Relaxed structures: amorphous SiO2/HfO2 with an oxide layer of 50% Be and 50% Sc

Each slab has the added oxide between SiO2 below and HfO2 above. Learned potentials melted, quenched and relaxed it. DFT then relaxed only its middle, for up to 12 steps.

A slab (Be4Hf24O106Sc4Si24), relaxed in r2SCAN:
162
Lattice="10.5 0 0 0 10.5 0 0 0 28" pbc="T T F"
O 5.676 0.878 5.095
O 5.989 3.707 5.227
O 4.788 8.552 5.311
O 7.83 5.786 5.502
O 5.156 6.067 5.857
O -0.001 6.681 5.95
Si 5.198 10.013 5.914
Si 5.959 2.256 5.977
Si 6.423 5.077 6.003
O 2.629 6.923 5.989
Si 4.192 7.309 6.217
O 2.158 2.069 6.371
O 1.403 4.589 6.366
Si 8.938 6.659 6.357
O 8.448 8.192 6.35
O 8.978 0.225 6.585
O 7.445 2.252 6.6
O 3.774 10.405 6.583
Si 1.363 6.176 6.689
O 10.113 2.678 6.893
O 6.44 9.789 6.935
O 4.737 2.256 7.077
Si 1.163 3.161 7.053
Si 8.029 9.513 7.143
Si 3.377 1.341 7.167
Si 8.837 1.728 7.197
O 6.666 4.734 7.597
O 4.245 7.67 7.814
O 8.926 6.031 7.868
O 1.363 6.406 8.317
O 6.693 7.176 8.438
O 1.645 3.34 8.608
Si 7.486 5.762 8.551
O 2.813 1.052 8.664
O 8.643 1.626 8.805
O 8.263 9.516 8.753
Si 5.213 7.354 9.055
Si 2.356 2.278 9.617
Si 8.301 0.318 9.74
O 4.643 6.108 9.923
Si 0.908 6.405 9.868
O 7.704 5.409 10.064
O 5.387 8.556 10.131
O 3.733 2.807 10.231
O 0.163 5.011 10.268
O 10.379 7.602 10.298
O 6.919 0.114 10.592
O 1.373 1.88 10.825
O 6.139 3.514 10.797
O 2.233 6.523 10.831
O 9.424 0.268 10.892
Si 6.531 9.116 11.146
Si 3.727 6.121 11.274
O 7.876 8.15 11.255
Si 4.68 3.284 11.422
Si 7.209 4.578 11.363
Si 9.417 7.705 11.631
Si 9.985 4.712 11.706
O 8.611 3.858 11.775
O 3.905 4.646 11.961
O 9.627 6.21 12.342
Si 1.148 2.224 12.394
O 0.483 3.708 12.512
O 6.592 5.506 12.47
O 4.322 7.015 12.505
Si 9.476 10.48 12.49
O 9.935 8.908 12.613
O 5.844 9.222 12.613
O 4.915 2.316 12.679
O 0.17 1.04 12.987
O 2.479 2.088 13.233
Be 5.431 5.971 13.269
Be 4.694 8.355 13.255
O 8.301 0.438 13.486
Si 3.926 2.087 13.96
O 1.384 5.558 14.5
Sc 6.391 10.028 14.558
O 4.339 0.72 14.664
O 5.143 5.826 14.734
O 4.476 8.689 14.69
Sc 9.557 1.807 14.754
O 4.039 3.324 14.993
O 8.408 3.277 15.11
O 0.614 2.971 15.175
Sc 9.93 4.962 15.182
Hf 3.118 5.3 15.195
O 7.718 8.915 15.202
O 8.09 6.002 15.361
Be 4.016 9.939 15.549
Be 6.497 5.724 15.678
Hf 8.366 7.666 16.545
O 10.27 6.646 16.57
O 2.915 6.809 16.639
O 5.511 9.878 16.55
O 9.63 1.481 16.72
O 2.818 9.487 16.675
O 6.288 1.815 16.762
O 6.294 4.429 16.789
O 6.339 7.02 16.827
O 2.812 1.734 16.933
O 2.74 4.262 16.884
O 9.986 9.153 16.877
Hf 4.551 2.824 17.147
Hf 7.958 2.938 17.14
O 9.831 4.128 17.068
Sc 4.617 8.064 17.123
Hf 1.025 2.743 17.157
Hf 1.205 8.096 17.182
Hf 9.635 0.1 18.321
Hf 6.255 0.212 18.306
Hf 2.824 0.234 18.386
Hf 6.408 5.632 18.444
O 8.261 6.609 18.419
O 0.931 1.219 18.514
Hf 2.906 5.522 18.481
Hf 9.963 5.53 18.467
O 4.577 1.375 18.626
O 8.007 1.376 18.555
O 4.59 6.61 18.639
O 1.188 6.661 18.661
O 7.928 9.343 18.656
O 4.545 4.056 18.794
O 7.969 4.107 18.846
O 1.208 9.249 18.825
O 4.532 9.313 18.831
O 1.119 4.052 18.852
O 2.808 5.192 20.495
O 6.306 5.195 20.494
O 9.8 5.196 20.495
O 2.807 10.442 20.495
O 6.307 10.446 20.496
O 9.8 10.447 20.497
O 2.812 2.666 20.687
O 6.312 2.669 20.692
O 9.811 2.67 20.692
O 2.813 7.917 20.688
O 6.313 7.919 20.693
O 9.811 7.921 20.692
Hf 1.062 3.783 20.979
Hf 4.562 3.784 20.979
Hf 8.06 3.786 20.982
Hf 1.062 9.033 20.98
Hf 4.563 9.033 20.98
Hf 8.061 9.036 20.984
Hf 2.812 1.197 22.079
Hf 6.312 1.198 22.082
Hf 9.811 1.2 22.081
Hf 2.812 6.446 22.077
Hf 6.312 6.446 22.081
Hf 9.811 6.449 22.08
O 1.059 5.154 22.447
O 1.059 10.404 22.449
O 1.064 2.345 22.505
O 4.56 2.345 22.506
O 8.063 2.348 22.507
O 4.561 5.152 22.45
O 8.057 5.156 22.454
O 1.064 7.594 22.505
O 4.561 7.594 22.506
O 8.063 7.597 22.508
O 4.562 10.403 22.452
O 8.057 10.407 22.456

A slab (Be4Hf24O106Sc4Si24), relaxed in r2SCAN:
162
Lattice="10.5 0 0 0 10.5 0 0 0 28" pbc="T T F"
O 1.223 1.496 5.245
O 0.797 4.043 5.238
O 8.543 4.627 5.214
O 10.306 6.548 5.236
O 3.434 2.932 5.529
O 5.775 4.204 5.474
O 0.224 9.252 5.573
Si 10.056 5 5.718
Si 1.808 2.898 5.854
Si 1.114 0.074 6.026
Si 7.151 4.893 6.038
O 6.842 6.506 6.07
O 2.092 7.518 6.066
Si 0.482 7.724 6.118
O 2.669 10.062 6.079
Si 4.738 3.371 6.432
O 4.549 8.046 6.376
Si 3.081 8.616 6.713
Si 5.918 7.465 7.007
O 5.706 2.26 7.202
O 10.038 4.964 7.349
O 0.391 0.531 7.394
O 1.788 3.089 7.491
O 7.397 4.171 7.484
O 6.677 8.809 7.489
O 8.363 1.619 7.579
O 4.088 4.281 7.628
O 0.072 7.45 7.693
Si 7.131 2.637 7.969
Si 9.507 0.617 8.202
O 5.611 6.534 8.299
O 2.691 8.867 8.279
O 8.942 9.605 8.306
Si 2.647 4.184 8.363
O 1.87 5.605 8.353
Si 0.286 5.98 8.374
Si 7.537 9.067 8.834
O 4.568 0.069 9.5
O 6.6 2.208 9.469
O 7.547 7.66 9.643
Si 3.076 9.848 9.578
O 9.833 0.926 9.732
Si 6.249 6.681 9.829
O 2.727 3.716 9.87
O 10.187 5.857 9.851
O 7.019 10.177 9.857
O 2.222 0.676 10.056
Si 5.921 0.816 10.062
O 6.831 5.262 10.412
O 9.757 3.306 10.453
O 2.791 8.726 10.751
Si 10.154 4.757 11.031
O 5.254 7.309 10.951
Si 9.814 1.797 11.051
Si 2.608 4.198 11.423
Si 2.221 1.305 11.6
Be 3.879 6.915 11.559
O 5.87 1.153 11.656
O 3.517 5.457 11.716
O 1.067 4.643 11.779
O 0.635 1.502 11.936
Si 7.357 4.965 11.919
O 8.537 1.491 11.992
O 2.914 2.713 12.055
O 8.981 5.134 12.069
O 3.002 0.156 12.449
Si 2.559 9.082 12.361
Si 7.055 1.877 12.513
O 6.932 3.49 12.463
O 3.611 7.938 12.911
O 1.086 8.915 12.949
O 6.783 6.015 12.975
Sc 5.631 7.667 13.446
O 7.144 9.222 13.391
O 6.883 1.326 14.05
O 9.484 7.446 14.033
Be 6.295 10.35 14.205
Si 8.204 8.394 14.374
O 4.848 6.262 14.646
O 1.681 5.136 14.762
Hf 0.67 9.269 14.923
Sc 6.823 5.443 15.016
Hf 10.417 5.879 15.03
O 5.076 9.835 15.006
O 2.248 10.283 15.007
O 7.09 7.467 15.06
O 8.965 9.559 15.252
O 8.744 4.546 15.357
Be 3.66 10.466 15.444
Hf 3.095 6.402 15.474
O 1.308 7.523 15.472
O 5.988 3.729 15.667
Sc 7.579 2.302 15.853
O 9.303 1.533 16.712
O 3.767 7.936 16.823
O 3.794 0.398 16.965
O 6.838 0.679 16.951
O 10.233 6.031 16.992
O 3.625 5.363 17.115
O 0.283 9.849 17.128
O 6.907 5.812 17.198
O 7.048 8.7 17.308
Hf 5.17 9.385 17.331
Hf 8.71 9.923 17.324
Hf 5.394 4.366 17.529
Sc 8.798 4.626 17.558
O 7.282 3.23 17.785
O 1.856 2.467 17.868
Be 1.329 9.55 18.211
Hf 0.053 1.762 18.364
Hf 3.315 1.466 18.591
O 4.924 2.728 18.568
O 9.888 3.475 18.627
O 1.732 8.142 18.601
O 9.039 8.271 18.613
Hf 3.474 6.838 18.669
Hf 7.114 7.187 18.716
Hf 6.742 1.585 18.771
Hf 0.121 6.903 18.783
O 5.191 8.066 18.906
O 5.234 0.212 19.124
O 8.624 0.551 19.086
O 1.688 0.232 19.165
O 5.215 5.559 19.197
O 1.754 5.712 19.22
O 8.69 5.805 19.211
O 3.462 1.546 20.823
O 6.967 1.546 20.824
O 10.456 1.549 20.829
O 3.471 6.801 20.829
O 6.966 6.799 20.833
O 10.465 6.801 20.837
O 3.466 4.272 21.014
O 6.965 4.271 21.023
O 10.463 4.275 21.027
O 3.462 9.521 21.023
O 6.965 9.518 21.025
O 10.461 9.521 21.029
Hf 1.712 0.138 21.312
Hf 5.214 0.134 21.306
Hf 8.712 0.138 21.313
Hf 1.716 5.391 21.313
Hf 5.216 5.39 21.311
Hf 8.713 5.391 21.319
Hf 3.464 2.803 22.405
Hf 6.963 2.798 22.41
Hf 10.462 2.803 22.413
Hf 3.465 8.052 22.416
Hf 6.963 8.051 22.419
Hf 10.463 8.054 22.423
O 1.712 1.511 22.78
O 5.215 1.507 22.775
O 8.709 1.508 22.786
O 5.211 3.949 22.836
O 8.711 3.95 22.843
O 1.717 3.951 22.835
O 1.722 6.76 22.788
O 5.215 6.757 22.789
O 8.713 6.758 22.795
O 1.713 9.203 22.843
O 5.213 9.2 22.839
O 8.711 9.202 22.847

A slab (Be4Hf24O106Sc4Si24), relaxed in r2SCAN:
162
Lattice="10.5 0 0 0 10.5 0 0 0 28" pbc="T T F"
O 5.078 5.465 5.247
O 4.267 8.167 5.193
O 4.216 2.88 5.322
O 3.462 0.288 5.436
O 9.48 2.924 5.634
O 1.594 2.156 5.716
O 6.843 3.628 5.686
O 1.657 8.867 5.832
Si 5.261 3.991 5.947
Si 5.203 6.975 5.872
Si 3.259 9.254 5.944
Si 3.172 1.799 5.993
O 6.788 7.422 5.975
O 10.28 0.239 6.069
O 8.656 5.58 6.156
O 9.494 8.159 6.205
Si 0.085 1.847 6.265
Si 8.335 3.964 6.26
Si 8.275 7.118 6.637
Si 0.212 9.227 6.556
O 4.516 6.729 7.312
O 3.715 9.208 7.514
O 3.427 1.845 7.604
O 4.916 3.97 7.559
O 8.313 3.641 7.841
O 0.013 2.103 7.866
O 0.502 9.185 8.174
O 8.092 7.309 8.257
Si 3.869 7.798 8.312
Si 4.4 2.756 8.532
Si 9.313 2.744 8.735
O 2.362 7.375 8.74
O 8.4 1.367 8.77
O 5.733 1.923 8.927
Si 1.144 8.242 9.349
O 6.907 9.895 9.252
Si 7.012 1.035 9.49
Si 7.806 8.482 9.47
O 4.685 7.921 9.651
O 3.548 3.174 9.846
O 0.422 6.936 10.124
O 9.373 3.295 10.222
O 9.166 8.939 10.176
O 1.284 4.283 10.528
O 1.484 1.545 10.567
O 7.02 7.649 10.62
O 1.372 9.218 10.608
Si 2.224 2.942 10.783
Be 1.078 0.172 11.047
O 7.344 1.668 11.025
Si 5.475 7.861 11.046
Si 0.883 5.719 11.131
Si 8.483 2.743 11.478
O 5.207 9.329 11.732
Sc 10.005 8.473 11.838
O 9.989 5.838 12.027
O 2.147 6.139 12.049
O 5.057 6.678 12.022
O 7.963 4.09 12.221
O 0.086 10.407 12.321
O 2.636 2.959 12.385
O 9.584 2.25 12.542
O 3.392 0.463 12.856
Si 8.891 5.17 13.039
O 3.099 8.406 12.988
Si 4.229 9.562 12.992
Si 10.171 1.046 13.415
Si 2.632 6.924 13.386
O 8.862 8.557 13.423
Si 2.639 1.758 13.462
Sc 5.674 5.628 13.554
O 7.717 6.072 13.698
O 5.262 3.739 13.768
O 1.138 1.45 14.056
O 1.247 7.147 14.223
O 5.123 9.487 14.335
O 9.697 4.801 14.4
O 3.647 6.124 14.407
O 9.059 0.747 14.578
O 3.405 2.179 14.849
Si 4.97 2.8 15.005
O 6.071 1.644 15.146
Hf 8.922 9.203 15.196
Be 1.5 8.198 15.442
O 0.373 9.377 15.45
O 6.01 5.82 15.568
Sc 0.823 5.523 15.668
Sc 8.142 5.595 15.708
O 2.74 9.353 15.685
Be 1.53 10.29 15.876
Hf 4.637 9.556 16.216
Hf 7.67 1.623 16.341
O 9.101 7.429 16.3
Hf 4.241 5.632 16.449
O 7.266 9.974 16.413
O 4.666 3.543 16.457
O 7.633 3.723 16.526
O 2.325 4.445 16.495
O 1.662 7.129 16.622
O 1.532 0.874 16.943
O 9.947 4.884 16.924
O 4.444 7.666 16.98
O 4.174 0.842 17.055
Hf 2.727 2.538 17.18
O 9.306 0.984 17.263
O 7.107 7.673 17.902
Be 7.177 9.297 17.917
O 6.479 2.023 18.1
O 5.578 5.498 18.218
Hf 9.159 7.634 18.35
O 0.957 2.739 18.433
Hf 7.003 4.056 18.412
O 0.317 9.132 18.394
O 5.653 9.571 18.392
Hf 0.216 0.717 18.465
Hf 1.903 7.785 18.497
Hf 5.02 0.922 18.839
Hf 10.318 4.393 18.776
Hf 5.304 7.475 18.807
O 0.322 6.416 18.905
O 3.587 2.417 19.004
O 8.7 2.999 19.043
O 8.37 5.693 18.988
O 3.322 6.377 19.006
O 8.356 9.451 19.022
O 3.145 9.346 19.064
O 1.649 0.78 20.637
O 6.898 0.777 20.638
O 1.649 4.278 20.639
O 6.896 4.279 20.639
O 1.648 7.779 20.637
O 6.899 7.775 20.637
O 4.176 0.78 20.838
O 9.428 0.776 20.837
O 4.176 4.282 20.838
O 9.426 4.274 20.838
O 4.177 7.78 20.836
O 9.427 7.777 20.835
Hf 3.066 2.53 21.122
Hf 8.315 2.525 21.123
Hf 3.065 6.031 21.123
Hf 8.316 6.026 21.122
Hf 3.066 9.529 21.122
Hf 8.317 9.528 21.122
Hf 0.404 0.775 22.225
Hf 5.651 0.778 22.225
Hf 0.402 4.274 22.225
Hf 5.651 4.279 22.226
Hf 0.401 7.775 22.224
Hf 5.654 7.778 22.224
O 1.7 2.527 22.595
O 6.946 2.527 22.594
O 9.758 2.525 22.65
O 1.7 6.029 22.596
O 4.509 6.032 22.649
O 6.95 6.03 22.597
O 9.759 6.026 22.647
O 1.7 9.527 22.595
O 4.508 9.528 22.649
O 6.949 9.53 22.594
O 9.758 9.525 22.649
O 4.506 2.531 22.65

A slab (Be4Hf24O106Sc4Si24), relaxed in r2SCAN:
162
Lattice="10.5 0 0 0 10.5 0 0 0 28" pbc="T T F"
O 6.141 0.869 5.193
O 4.824 8.987 5.314
O 6.362 3.542 5.42
O 5.346 5.989 5.371
O 8.602 1.873 5.48
O 3.577 0.885 5.813
Si 7.016 2.098 5.82
Si 4.957 0.007 5.921
O 10.083 3.88 5.943
O 0.947 1.643 5.954
O 1.465 5.712 6.047
O 9.335 6.486 6.004
Si 5.143 7.518 5.981
Si 9.977 2.309 6.289
Si 5.979 4.816 6.349
Si 10.425 5.354 6.499
O 6.708 7.78 6.461
Si 2.174 0.802 6.634
O 1.809 9.721 6.606
O 3.753 7.246 6.844
Si 7.979 6.825 6.879
O 7.331 5.355 7.069
Si 2.366 6.455 7.198
O 6.782 2.084 7.433
O 5.356 10.391 7.519
O 5.014 4.557 7.63
O 1.222 7.476 7.743
O 9.706 1.882 7.835
Si 1.21 9.049 7.953
O 10.347 5.186 8.115
O 2.41 1.189 8.23
O 8.545 7.534 8.199
O 10.334 9.829 8.229
Si 6.513 0.741 8.29
O 2.702 5.34 8.325
O 7.905 10.429 8.308
Si 9.359 0.531 8.669
Si 4.13 4.897 8.946
O 2.025 9.446 9.334
Si 2.206 0.535 9.678
O 6.033 1.223 9.714
Si 10.164 4.995 9.698
O 4.83 6.106 9.842
Si 8.598 7.449 9.844
O 4.102 3.65 9.98
O 9.195 0.967 10.217
O 9.972 3.483 10.185
O 8.85 5.863 10.164
O 0.987 5.613 10.393
O 1.127 1.392 10.482
O 7.239 8.054 10.502
O 3.492 0.751 10.563
O 9.746 8.252 10.692
Si 5.027 0.735 10.842
Si 10.215 2.041 10.903
O 5.328 9.707 11.21
Be 4.858 3.312 11.251
Si 4.724 6.015 11.46
Si 6.322 8.552 11.73
Si 1.576 5.912 11.848
O 3.179 6.053 11.878
O 5.286 1.884 11.986
O 5.373 4.594 12.044
O 5.526 7.213 12.204
Si 10.161 8.23 12.296
O 10.018 2.187 12.465
O 0.916 7.218 12.463
O 1.184 4.659 12.786
O 0.2 9.625 12.857
O 6.879 9.338 13.055
O 8.955 7.682 13.279
Be 9.467 2.983 13.549
Sc 5.745 0.65 13.779
Sc 6.255 4.155 13.87
O 8.043 3.179 14.048
O 4.09 10.214 14.025
O 2.368 2.75 14.186
Si 1.407 4.024 14.233
Be 0.312 9.812 14.327
O 3.321 7.617 14.462
Sc 7.869 8.564 14.616
O 5.425 2.502 14.665
O 10.364 3.712 14.757
Si 3.263 9.133 14.863
O 4.791 5.189 14.979
Be 3.517 6.227 15.076
O 9.428 9.836 15.146
O 2.26 5.088 15.221
O 1.722 9.778 15.188
O 7.298 5.293 15.304
Sc 3.749 3.2 15.471
O 6.605 10.328 15.483
Hf 8.609 3.932 15.912
O 3.863 9.339 16.479
O 7.957 2.063 16.599
O 6.942 7.578 16.592
Hf 5.841 5.729 16.78
O 3.74 6.602 16.832
Hf 8.993 0.244 16.858
O 3.868 1.378 16.885
O 0.339 1.052 17.003
O 2.013 3.117 16.956
O 0.542 6.3 17.036
Hf 5.546 0.098 17.14
Hf 2.138 0.182 17.073
O 4.344 4.21 17.396
Hf 2.168 5.241 17.38
O 7.081 4.371 17.643
O 9.639 3.835 17.7
O 9.451 8.985 17.792
O 7.383 10.233 17.986
O 1.938 9.055 18.186
Hf 0.498 2.659 18.441
Hf 0.26 7.632 18.428
Hf 3.788 7.946 18.353
Hf 7.408 8.184 18.442
Hf 7.507 2.669 18.497
Hf 3.621 2.755 18.514
O 5.312 9.234 18.594
O 5.66 1.754 18.724
O 5.648 6.695 18.773
O 2.165 1.262 18.931
O 9.175 1.515 18.96
O 2.208 6.65 18.982
O 8.975 6.814 18.996
O 2.036 4.017 19.101
O 0.361 2.607 20.592
O 3.855 2.61 20.59
O 7.363 2.607 20.589
O 0.36 7.856 20.587
O 3.855 7.859 20.587
O 7.363 7.857 20.585
O 0.364 0.08 20.782
O 3.863 0.084 20.781
O 7.364 0.082 20.783
O 0.366 5.329 20.783
O 3.863 5.333 20.782
O 7.365 5.331 20.777
Hf 2.113 1.201 21.075
Hf 5.614 1.199 21.073
Hf 9.115 1.198 21.075
Hf 2.113 6.45 21.074
Hf 5.615 6.449 21.069
Hf 9.116 6.448 21.07
Hf 0.364 3.863 22.176
Hf 3.863 3.866 22.174
Hf 7.365 3.865 22.17
Hf 0.363 9.112 22.172
Hf 3.862 9.115 22.172
Hf 7.364 9.111 22.17
O 2.112 2.574 22.547
O 5.613 2.574 22.541
O 9.114 2.571 22.545
O 2.111 7.823 22.543
O 5.613 7.823 22.537
O 9.113 7.82 22.54
O 2.116 5.016 22.603
O 5.616 5.014 22.597
O 9.113 5.014 22.599
O 2.115 10.265 22.601
O 5.613 10.263 22.6
O 9.114 10.261 22.602

A slab (Be4Hf24O106Sc4Si24), relaxed in r2SCAN:
162
Lattice="10.5 0 0 0 10.5 0 0 0 28" pbc="T T F"
O 1.266 4.502 5.198
O 0.423 7.21 5.307
O 9.204 5.132 5.375
O 2.024 1.841 5.524
O 6.231 4.824 5.563
O 7.524 7.031 5.632
O 1.295 9.807 5.592
O 9.134 9.117 5.747
O 6.347 9.361 5.713
Si 0.225 5.643 5.763
O 3.734 3.728 5.907
Si 2.143 3.384 6.027
Si 7.704 5.474 5.97
Si 0.193 8.676 6.032
O 3.873 10.435 6.115
Si 7.675 8.526 6.194
Si 2.305 0.413 6.257
Si 4.957 4.532 6.592
Si 5.14 9.681 6.788
O 4.251 5.845 7.23
O 0.579 5.734 7.357
O 7.866 5.01 7.518
O 4.654 8.32 7.528
O 1.551 3.405 7.569
O 0.396 8.59 7.623
O 2.048 0.667 7.841
O 5.615 3.677 7.809
O 7.579 8.41 7.819
O 5.914 10.472 7.99
O 7.849 2.363 8.258
Si 7.139 3.821 8.338
Si 4.088 7.032 8.318
Si 1.022 4.642 8.481
O 2.556 7.418 8.668
Si 7.001 9.549 8.813
Si 1.189 8.236 8.971
O 8.285 10.479 9.186
O 10.112 4.613 9.326
Si 2.119 0.552 9.443
O 5.221 6.576 9.448
Si 8.015 1.507 9.603
O 2.102 4.996 9.639
O 6.89 4.337 9.839
Be 9.208 5.727 9.765
O 1.467 9.592 9.782
O 3.573 0.74 10.033
O 7.997 6.534 10.138
O 0.595 7.166 10.099
O 1.212 1.716 10.194
Si 6.514 5.89 10.283
O 6.382 9.124 10.275
O 6.614 1.62 10.393
O 9.147 2.125 10.528
Si 1.592 6.036 10.832
Si 0 1.695 11.266
Be 3.53 1.328 11.419
O 2.944 6.273 11.643
O 4.489 2.57 11.725
Si 5.993 1.924 11.826
O 5.914 5.659 11.764
Si 6.034 9.263 11.848
O 0.539 5.36 11.891
O 10.348 0.312 12.01
Sc 4.215 4.812 12.116
O 4.486 8.799 12.099
O 5.944 0.352 12.479
O 0.131 2.831 12.464
O 2.942 0.5 12.583
O 7.135 8.522 12.767
O 6.82 2.772 12.886
Si 0.73 4.23 13.004
Si 3.47 9.586 13.11
O 2.295 4.063 13.428
Be 6.478 4.02 13.747
O 8.922 6.588 13.667
Sc 0.482 10.199 13.712
O 2.152 8.892 13.836
Si 8.256 8.082 13.903
O 4.971 4.464 14.008
O 9.434 9.138 14.02
O 10.335 4.494 14.352
Sc 9.022 2.433 14.544
O 7.796 4.329 14.494
O 4.278 9.613 14.567
Si 8.985 5.389 14.742
Sc 5.682 0.635 14.753
O 0.198 1.319 14.902
O 7.519 1.328 15.122
O 4.221 1.944 15.101
Hf 3.396 3.793 15.076
Be 2.975 8.927 15.225
O 7.524 7.87 15.308
O 8.988 5.687 16.362
O 9.227 2.87 16.538
O 2.931 5.212 16.457
O 2.714 8.164 16.48
O 2.28 2.812 16.61
O 5.696 0.229 16.759
O 2.26 0.271 16.824
O 5.714 5.516 16.882
O 5.582 8.015 16.927
O 9.277 0.308 17.008
Hf 0.515 1.492 16.983
O 5.783 2.702 16.995
Hf 7.274 6.858 16.999
Hf 3.973 1.568 17.226
Hf 7.552 1.583 17.212
Hf 4.023 6.832 17.274
Hf 9.346 4.334 18.225
O 0.459 8.335 18.157
Hf 2.195 4.24 18.285
O 7.681 8.341 18.282
Hf 2.179 9.324 18.292
O 0.478 3.014 18.359
Hf 5.812 4.145 18.377
Hf 5.716 9.428 18.369
Hf 9.389 9.438 18.431
O 3.914 3.062 18.583
O 7.675 3.111 18.568
O 0.539 5.467 18.74
O 7.593 5.606 18.723
O 0.587 0.327 18.809
O 4.075 0.286 18.796
O 7.377 0.324 18.822
O 3.942 5.554 18.844
O 3.911 8.256 18.754
O 2.27 4.41 20.453
O 5.773 4.401 20.456
O 9.27 4.405 20.453
O 2.265 9.656 20.452
O 5.771 9.652 20.458
O 9.261 9.655 20.456
O 2.268 6.932 20.638
O 5.767 6.926 20.646
O 9.265 6.929 20.642
O 2.27 1.68 20.654
O 5.771 1.677 20.661
O 9.268 1.68 20.657
Hf 0.517 0.566 20.942
Hf 4.018 0.566 20.948
Hf 7.519 0.563 20.949
Hf 0.517 5.815 20.931
Hf 4.016 5.813 20.936
Hf 7.517 5.811 20.936
Hf 5.772 3.148 22.043
Hf 2.27 3.151 22.038
Hf 9.272 3.151 22.041
Hf 2.266 8.396 22.032
Hf 5.768 8.393 22.036
Hf 9.266 8.394 22.035
O 0.519 4.44 22.404
O 4.017 4.439 22.408
O 7.522 4.438 22.411
O 0.513 9.685 22.407
O 4.013 9.684 22.41
O 7.516 9.682 22.416
O 0.521 2 22.469
O 4.019 1.999 22.475
O 7.521 1.998 22.477
O 0.518 7.244 22.458
O 4.015 7.244 22.462
O 7.517 7.242 22.463

A slab (Be4Hf24O106Sc4Si24), relaxed in r2SCAN:
162
Lattice="10.5 0 0 0 10.5 0 0 0 28" pbc="T T F"
O 4.432 2.27 5.146
O 1.666 3.479 5.263
O 6.175 0.134 5.431
O 9.395 3.806 5.49
O 7.003 2.709 5.564
O 8.606 9.774 5.815
Si 5.783 1.675 5.873
Si 3.135 2.977 5.879
O 7.207 5.324 6.106
O 6.801 7.912 6.088
O 0.163 8.031 6.138
Si 0.353 3.848 6.214
Si 7.929 3.869 6.216
Si 7.053 9.508 6.257
O 0.58 0.2 6.371
O 3.737 4.37 6.444
O 2.503 6.864 6.59
Si 10.016 9.482 6.554
O 0.433 5.36 6.831
O 2.725 1.775 6.884
Si 6.63 6.561 6.993
Si 0.928 6.899 7.044
Si 3.577 5.791 7.19
O 5.041 6.431 7.281
Si 1.262 1.297 7.374
O 0.365 2.667 7.361
O 5.627 1.62 7.507
O 8.175 3.65 7.803
O 6.676 9.743 7.83
O 9.646 9.429 8.122
O 7.392 6.573 8.437
Si 6.426 0.661 8.565
O 2.892 5.455 8.621
O 0.65 7.372 8.599
O 1.536 0.612 8.803
O 7.923 1.244 8.828
Si 7.98 2.828 9.192
Si 10.271 8.541 9.332
O 5.412 0.759 9.822
Si 8.02 6.645 9.951
O 6.672 3.244 10.068
O 9.014 7.894 10.096
O 9.26 2.856 10.196
Si 3.299 5.425 10.196
Si 1.804 0.015 10.258
O 3.226 9.683 10.273
O 8.827 5.317 10.364
O 4.548 6.451 10.354
O 0.624 9.398 10.423
O 3.671 3.955 10.779
O 5.616 8.912 10.77
Si 4.655 10.182 10.804
O 2.09 6.109 11.04
Sc 5.155 2.687 11.178
Si 9.285 4.049 11.239
O 6.952 6.778 11.169
O 2.05 1.23 11.255
Si 5.466 7.381 11.268
O 0.347 4.234 11.63
O 4.677 0.667 12.09
Si 1.117 5.58 12.213
Sc 1.797 2.611 12.562
O 8.42 3.769 12.613
O 0.105 6.677 12.723
O 4.912 7.504 12.766
O 0.067 1.773 12.879
O 5.164 2.894 13.236
O 1.998 4.748 13.331
O 8.475 0.473 14.061
Hf 4.502 1.114 14.108
Be 10.219 7.076 14.149
Si 9.751 1.538 14.173
O 2.761 1.816 14.218
Si 8.335 4.05 14.222
Be 5.388 3.98 14.336
O 5.84 5.461 14.281
Si 5.005 8.073 14.274
O 4.616 9.612 14.347
Be 7.06 6.327 14.419
O 8.425 5.637 14.456
O 9.826 8.523 14.777
O 9.568 3.059 14.891
O 6.564 7.786 14.884
O 7.057 3.327 14.962
Sc 2.204 5.354 15.231
O 3.922 7.133 15.155
Si 9.169 9.92 15.151
O 0.505 6.378 15.274
O 10.39 0.613 15.421
O 4.154 4.308 15.549
Be 4.901 5.775 15.483
O 5.106 1.473 16.195
O 8.202 9.686 16.441
O 1.708 3.84 16.574
Sc 0.323 7.695 16.798
O 1.96 8.988 16.829
Hf 6.953 2.581 16.89
O 5.459 6.387 16.895
O 8.794 7.032 17.046
O 5.252 9.082 16.97
O 1.914 1.385 17.057
O 8.765 1.683 17.109
Hf 0.174 2.436 17.062
Hf 3.552 2.76 17.053
O 2.136 6.429 17.053
Hf 7.003 7.961 17.111
Hf 3.591 7.914 17.289
O 7.721 4.262 17.556
O 5.401 3.405 17.796
O 10.384 9.412 18.195
O 10.363 4.088 18.26
Hf 8.732 0.059 18.39
Hf 1.629 5.134 18.446
Hf 8.843 5.577 18.419
Hf 1.735 10.37 18.364
Hf 5.246 0.003 18.455
Hf 5.24 5.234 18.516
O 3.354 4.158 18.578
O 7.117 9.287 18.673
O 3.748 1.419 18.791
O 6.893 1.351 18.752
O 3.517 9.363 18.78
O 0.096 1.372 18.864
O 7 6.541 18.902
O 0.168 6.62 18.859
O 3.752 6.678 18.937
O 1.822 0.213 20.536
O 5.323 0.217 20.536
O 8.829 0.213 20.537
O 1.821 5.463 20.537
O 5.319 5.466 20.535
O 8.829 5.465 20.537
O 1.821 2.742 20.732
O 5.318 2.744 20.729
O 8.819 2.742 20.734
O 1.818 7.991 20.736
O 5.317 7.993 20.733
O 8.815 7.991 20.735
Hf 0.07 1.628 21.02
Hf 3.569 1.63 21.02
Hf 7.067 1.632 21.021
Hf 0.067 6.878 21.023
Hf 3.567 6.881 21.021
Hf 7.066 6.88 21.023
Hf 1.821 4.215 22.121
Hf 5.318 4.216 22.12
Hf 8.822 4.215 22.121
Hf 1.819 9.466 22.122
Hf 5.318 9.466 22.121
Hf 8.819 9.465 22.122
O 0.07 0.259 22.494
O 3.568 0.261 22.492
O 7.07 0.26 22.491
O 0.07 3.069 22.544
O 3.571 3.069 22.546
O 7.067 3.07 22.545
O 0.071 5.51 22.496
O 3.568 5.511 22.494
O 7.07 5.509 22.492
O 0.066 8.319 22.546
O 3.569 8.321 22.547
O 7.064 8.319 22.549
